Relaxed structures: Pnma NdRhO3(001) on R-3m Ba2NF(10-14)

2 cells of NdRhO3(001) on 3 of Ba2NF(10-14), with [010] along [20-2-1]; the film is strained by +3.2% and +2.4% in the plane and −3.5% along its normal. The learned potential PET-MAD placed the film on the substrate, for up to three pairs of terminations. DFT then relaxed up to 6 Å on each side of the interface, with the rest of the substrate held and the rest of the film rigid, and the same atoms of each slab alone.

The interface (48 Ba, 24 F, 24 N, 36 Nd, 108 O and 36 Rh atoms), relaxed in r2SCAN+rVV10:
276
Lattice="0 8.0153 0 -11.9303 0 0 0 0 60.48" pbc="T T F"
Ba -11.925 0.511 7.716
Ba -7.949 0.511 7.716
Ba -3.972 0.511 7.716
Ba -7.96 4.147 7.942
Ba -3.983 4.147 7.942
Ba -0.006 4.147 7.942
F -9.929 6.34 7.904
F -5.952 6.34 7.904
F -1.975 6.34 7.904
N -9.937 2.205 8.064
N -5.961 2.205 8.064
N -1.984 2.205 8.064
F -11.925 0.23 10.511
F -7.948 0.23 10.511
F -3.972 0.23 10.511
Ba -9.947 2.364 10.606
Ba -5.97 2.364 10.606
Ba -1.993 2.364 10.606
N -7.954 4.272 10.626
N -3.977 4.272 10.626
N 0 4.272 10.626
Ba -9.944 6.12 10.73
Ba -5.967 6.12 10.73
Ba -1.99 6.12 10.73
Ba -7.953 4.276 13.429
Ba -3.977 4.276 13.429
Ba 0 4.276 13.429
F -9.942 2.158 13.509
F -5.965 2.158 13.509
F -1.988 2.158 13.509
N -9.942 6.165 13.509
N -5.965 6.165 13.509
N -1.988 6.165 13.509
Ba -7.953 0.039 13.59
Ba -3.977 0.039 13.59
Ba 0 0.039 13.59
N -7.953 0.123 16.332
N -3.977 0.123 16.332
N 0 0.123 16.332
F -7.953 4.131 16.332
F -3.977 4.131 16.332
F 0 4.131 16.332
Ba -9.942 6.249 16.252
Ba -5.965 6.249 16.252
Ba -1.988 6.249 16.252
Ba -9.942 2.012 16.413
Ba -5.965 2.012 16.413
Ba -1.988 2.012 16.413
Ba -7.953 0.207 19.075
Ba -3.977 0.207 19.075
Ba 0 0.207 19.075
N -9.942 2.096 19.155
N -5.965 2.096 19.155
N -1.988 2.096 19.155
Ba -7.953 3.985 19.235
Ba -3.977 3.985 19.235
Ba 0 3.985 19.235
F -9.942 6.104 19.155
F -5.965 6.104 19.155
F -1.988 6.104 19.155
Ba -9.942 2.18 21.897
Ba -5.965 2.18 21.897
Ba -1.988 2.18 21.897
F -7.953 0.061 21.978
F -3.977 0.061 21.978
F 0 0.061 21.978
N -7.953 4.069 21.978
N -3.977 4.069 21.978
N 0 4.069 21.978
Ba -9.942 5.958 22.058
Ba -5.965 5.958 22.058
Ba -1.988 5.958 22.058
F -1.913 1.932 24.648
N -9.922 5.841 24.648
N -5.83 6.305 24.567
F -9.898 2.071 24.673
Ba -0.067 4.107 24.706
Ba -7.985 4.163 24.738
N -2.116 6.092 24.704
Ba -3.995 4.298 24.82
Ba -11.845 7.856 24.85
Ba -3.85 7.905 24.911
Ba -8.017 7.677 25.084
F -7.337 1.938 26.503
N -10.927 0.098 27.197
F -7.715 5.844 27.22
F -4.232 3.453 27.38
F -11.865 3.951 27.381
Ba -9.88 2.207 27.63
Ba -10.205 5.956 27.921
Ba -6.563 3.715 28.468
Ba -2.176 4.579 28.474
Ba -6.573 7.907 28.639
Ba -0.971 0.557 28.699
N -8.343 1.656 29.557
N -2.495 6.784 29.611
O -5.477 1.746 30.139
O -11.512 6.603 30.104
O -11.427 2.02 30.216
O -5.5 6.28 30.223
O -1.154 4.258 30.694
O -7.052 4.061 30.874
Nd -3.982 0.024 31.149
Nd -9.931 0.307 31.062
Rh -7.279 2.004 31.139
Rh -7.367 6.131 31.135
Rh -1.329 6.304 31.118
Rh -1.314 2.229 31.25
Nd -10.807 4.136 31.42
Nd -4.83 4.2 31.608
O -7.556 0.071 31.703
O -1.59 0.237 31.744
O -9.17 5.737 32.042
O -9.114 2.531 32.123
O -3.159 2.555 32.091
O -3.121 5.775 32.171
O -0.102 5.745 32.843
O -6.071 2.511 32.924
O -0.062 2.618 32.934
O -6.027 5.716 33.007
O -10.468 0.152 33.301
O -4.5 0.11 33.382
Nd -7.741 4.128 33.587
Nd -1.755 4.193 33.626
Rh -10.237 2.146 33.815
Rh -4.271 2.122 33.817
Rh -10.248 6.15 33.77
Nd -6.817 0.117 33.948
Rh -4.264 6.136 33.878
Nd -0.831 0.132 33.965
O -4.044 4.124 34.287
O -10.026 4.152 34.283
O -8.416 1.706 34.728
O -2.436 1.705 34.711
O -8.426 6.572 34.707
O -2.417 6.566 34.732
O -11.391 1.712 35.476
O -5.413 1.72 35.488
O -11.384 6.555 35.461
O -5.418 6.558 35.516
O -7.11 4.138 35.865
O -1.145 4.138 35.865
Nd -9.775 0.13 36.218
Nd -3.81 0.13 36.218
Rh -7.237 2.134 36.376
Rh -1.272 2.134 36.376
Rh -7.236 6.141 36.374
Rh -1.271 6.141 36.374
Nd -10.664 4.136 36.533
Nd -4.699 4.136 36.533
O -7.365 0.13 36.886
O -1.399 0.13 36.886
O -9.036 2.571 37.304
O -3.071 2.571 37.304
O -9.034 5.704 37.302
O -3.069 5.704 37.302
O -6.054 2.569 38.025
O -0.089 2.569 38.025
O -6.046 5.699 38.022
O -0.081 5.699 38.022
O -10.345 0.13 38.44
O -4.379 0.13 38.44
Nd -7.681 4.139 38.798
Nd -1.716 4.139 38.798
Rh -10.22 2.133 38.952
Rh -4.254 2.133 38.952
Rh -10.22 6.142 38.952
Rh -4.254 6.142 38.952
Nd -6.792 0.13 39.105
Nd -0.827 0.13 39.105
O -10.092 4.138 39.463
O -4.127 4.138 39.463
O -8.422 1.695 39.884
O -2.457 1.695 39.884
O -8.419 6.577 39.882
O -2.454 6.577 39.882
O -11.409 1.695 40.599
O -5.444 1.695 40.599
O -11.404 6.582 40.599
O -5.438 6.582 40.599
O -7.11 4.138 41.02
O -1.145 4.138 41.02
Nd -9.775 0.13 41.373
Nd -3.81 0.13 41.373
Rh -7.237 2.134 41.532
Rh -1.272 2.134 41.532
Rh -7.236 6.141 41.53
Rh -1.271 6.141 41.53
Nd -10.664 4.136 41.688
Nd -4.699 4.136 41.688
O -7.365 0.13 42.041
O -1.399 0.13 42.041
O -9.036 2.571 42.459
O -3.071 2.571 42.459
O -9.034 5.704 42.458
O -3.069 5.704 42.458
O -6.054 2.569 43.181
O -0.089 2.569 43.181
O -6.046 5.699 43.178
O -0.081 5.699 43.178
O -10.345 0.13 43.596
O -4.379 0.13 43.596
Nd -7.681 4.139 43.954
Nd -1.716 4.139 43.954
Rh -10.22 2.133 44.108
Rh -4.254 2.133 44.108
Rh -10.22 6.142 44.108
Rh -4.254 6.142 44.108
Nd -6.792 0.13 44.261
Nd -0.827 0.13 44.261
O -10.092 4.138 44.618
O -4.127 4.138 44.618
O -8.422 1.695 45.04
O -2.457 1.695 45.04
O -8.419 6.577 45.038
O -2.454 6.577 45.038
O -11.409 1.695 45.754
O -5.444 1.695 45.754
O -11.404 6.582 45.755
O -5.438 6.582 45.755
O -7.11 4.138 46.176
O -1.145 4.138 46.176
Nd -9.775 0.13 46.529
Nd -3.81 0.13 46.529
Rh -7.237 2.134 46.687
Rh -1.272 2.134 46.687
Rh -7.236 6.141 46.685
Rh -1.271 6.141 46.685
Nd -10.664 4.136 46.844
Nd -4.699 4.136 46.844
O -7.365 0.13 47.197
O -1.399 0.13 47.197
O -9.036 2.571 47.615
O -3.071 2.571 47.615
O -9.034 5.704 47.613
O -3.069 5.704 47.613
O -6.07 2.534 48.364
O -0.105 2.534 48.364
O -6.063 5.734 48.36
O -0.098 5.734 48.36
O -10.386 0.13 48.815
O -4.421 0.13 48.815
Nd -7.618 4.137 49.217
Nd -1.653 4.137 49.217
Rh -10.221 2.142 49.323
Rh -4.256 2.142 49.323
Rh -10.219 6.133 49.323
Rh -4.253 6.133 49.323
Nd -6.736 0.129 49.492
Nd -0.771 0.129 49.492
O -9.988 4.138 49.828
O -4.022 4.138 49.828
O -8.423 1.728 50.147
O -2.458 1.728 50.147
O -8.407 6.526 50.135
O -2.442 6.526 50.135
O -11.385 1.796 51.011
O -5.42 1.796 51.011
O -11.381 6.476 51.011
O -5.416 6.476 51.011
O -6.893 4.138 51.731
O -0.928 4.138 51.731
Rh -7.365 2.167 51.776
Rh -1.4 2.167 51.776
Rh -7.365 6.105 51.777
Rh -1.4 6.105 51.777
Nd -9.754 0.131 51.942
Nd -3.789 0.131 51.942
Nd -10.363 4.139 52.115
Nd -4.398 4.139 52.115
O -7.409 0.128 52.154
O -1.443 0.128 52.154
O -9.087 2.32 52.747
O -3.122 2.32 52.747
O -9.087 5.958 52.747
O -3.122 5.958 52.747

The strained slab of Pnma NdRhO3(001) alone (36 Nd, 108 O and 36 Rh atoms), relaxed in r2SCAN+rVV10:
180
Lattice="0 8.0153 0 -11.9303 0 0 0 0 35.84" pbc="T T F"
O -11.199 1.773 6.874
O -5.234 1.773 6.874
O -11.198 6.171 6.875
O -5.233 6.171 6.875
O -6.971 3.971 7.34
O -1.006 3.971 7.339
Nd -9.929 7.98 7.475
Nd -3.963 7.98 7.475
Nd -10.616 3.972 7.703
Nd -4.651 3.972 7.703
Rh -7.006 1.956 7.783
Rh -1.041 1.956 7.783
Rh -7.006 5.985 7.785
Rh -1.041 5.985 7.785
O -7.496 7.978 7.945
O -1.531 7.978 7.946
O -8.947 2.358 8.535
O -2.982 2.358 8.535
O -8.945 5.582 8.536
O -2.98 5.581 8.536
O -6 2.374 9.42
O -0.035 2.374 9.42
O -5.994 5.556 9.417
O -0.029 5.555 9.416
O -10.413 7.977 9.684
O -4.447 7.977 9.684
Nd -7.693 3.969 10.006
Nd -1.727 3.969 10.006
Rh -10.145 1.961 10.187
Rh -4.18 1.961 10.187
Rh -10.144 5.979 10.187
Rh -4.179 5.979 10.187
Nd -6.758 7.978 10.334
Nd -0.793 7.978 10.334
O -9.962 3.97 10.695
O -3.997 3.97 10.695
O -8.351 1.524 11.126
O -2.385 1.524 11.126
O -8.349 6.416 11.126
O -2.384 6.416 11.126
O -11.323 1.53 11.86
O -5.358 1.529 11.86
O -11.324 6.412 11.857
O -5.359 6.412 11.857
O -7.044 3.97 12.265
O -1.079 3.97 12.265
Nd -9.71 7.977 12.618
Nd -3.744 7.977 12.618
Rh -7.171 1.966 12.776
Rh -1.206 1.966 12.776
Rh -7.17 5.974 12.774
Rh -1.205 5.974 12.774
Nd -10.599 3.969 12.933
Nd -4.633 3.969 12.933
O -7.299 7.978 13.286
O -1.334 7.978 13.286
O -8.971 2.404 13.704
O -3.006 2.404 13.704
O -8.969 5.536 13.702
O -3.004 5.536 13.702
O -5.989 2.401 14.425
O -0.024 2.401 14.425
O -5.981 5.532 14.422
O -0.016 5.532 14.422
O -10.279 7.978 14.84
O -4.314 7.978 14.84
Nd -7.616 3.971 15.198
Nd -1.651 3.971 15.198
Rh -10.154 1.966 15.352
Rh -4.189 1.966 15.352
Rh -10.154 5.974 15.352
Rh -4.189 5.974 15.352
Nd -6.727 7.978 15.505
Nd -0.761 7.978 15.505
O -10.027 3.971 15.863
O -4.062 3.971 15.863
O -8.357 1.528 16.284
O -2.392 1.528 16.284
O -8.353 6.41 16.282
O -2.388 6.41 16.282
O -11.344 1.527 16.998
O -5.378 1.527 16.998
O -11.338 6.414 16.999
O -5.373 6.414 16.999
O -7.044 3.97 17.42
O -1.079 3.97 17.42
Nd -9.71 7.977 17.773
Nd -3.744 7.977 17.773
Rh -7.171 1.966 17.931
Rh -1.206 1.966 17.931
Rh -7.17 5.974 17.93
Rh -1.205 5.974 17.93
Nd -10.599 3.969 18.088
Nd -4.633 3.969 18.088
O -7.299 7.978 18.441
O -1.334 7.978 18.441
O -8.971 2.404 18.859
O -3.006 2.404 18.859
O -8.969 5.536 18.857
O -3.004 5.536 18.857
O -5.989 2.401 19.58
O -0.024 2.401 19.58
O -5.981 5.532 19.577
O -0.016 5.532 19.577
O -10.279 7.978 19.996
O -4.314 7.978 19.996
Nd -7.616 3.971 20.354
Nd -1.651 3.971 20.354
Rh -10.154 1.966 20.508
Rh -4.189 1.966 20.508
Rh -10.154 5.974 20.508
Rh -4.189 5.974 20.508
Nd -6.727 7.978 20.66
Nd -0.761 7.978 20.66
O -10.027 3.971 21.018
O -4.062 3.971 21.018
O -8.357 1.528 21.44
O -2.392 1.528 21.44
O -8.353 6.41 21.438
O -2.388 6.41 21.438
O -11.344 1.527 22.154
O -5.378 1.527 22.154
O -11.338 6.414 22.155
O -5.373 6.414 22.155
O -7.044 3.97 22.576
O -1.079 3.97 22.576
Nd -9.71 7.977 22.929
Nd -3.744 7.977 22.929
Rh -7.171 1.966 23.087
Rh -1.206 1.966 23.087
Rh -7.17 5.974 23.085
Rh -1.205 5.974 23.085
Nd -10.599 3.969 23.244
Nd -4.633 3.969 23.244
O -7.299 7.978 23.597
O -1.334 7.978 23.597
O -8.971 2.404 24.015
O -3.006 2.404 24.015
O -8.969 5.536 24.013
O -3.004 5.536 24.013
O -6.005 2.367 24.764
O -0.039 2.367 24.764
O -5.997 5.566 24.76
O -0.032 5.566 24.76
O -10.321 7.978 25.214
O -4.356 7.978 25.214
Nd -7.553 3.97 25.616
Nd -1.588 3.97 25.616
Rh -10.156 1.974 25.723
Rh -4.191 1.974 25.723
Rh -10.153 5.965 25.723
Rh -4.188 5.965 25.723
Nd -6.67 7.977 25.892
Nd -0.705 7.977 25.892
O -9.922 3.97 26.228
O -3.957 3.97 26.228
O -8.358 1.561 26.547
O -2.393 1.561 26.547
O -8.342 6.358 26.535
O -2.377 6.358 26.535
O -11.32 1.629 27.411
O -5.355 1.629 27.411
O -11.316 6.309 27.411
O -5.35 6.309 27.411
O -6.828 3.971 28.131
O -0.863 3.971 28.131
Rh -7.3 1.999 28.176
Rh -1.335 1.999 28.176
Rh -7.3 5.937 28.177
Rh -1.335 5.937 28.177
Nd -9.689 7.979 28.342
Nd -3.723 7.979 28.342
Nd -10.298 3.972 28.515
Nd -4.333 3.972 28.515
O -7.343 7.976 28.554
O -1.378 7.976 28.554
O -9.021 2.153 29.147
O -3.056 2.153 29.147
O -9.022 5.791 29.147
O -3.057 5.791 29.147
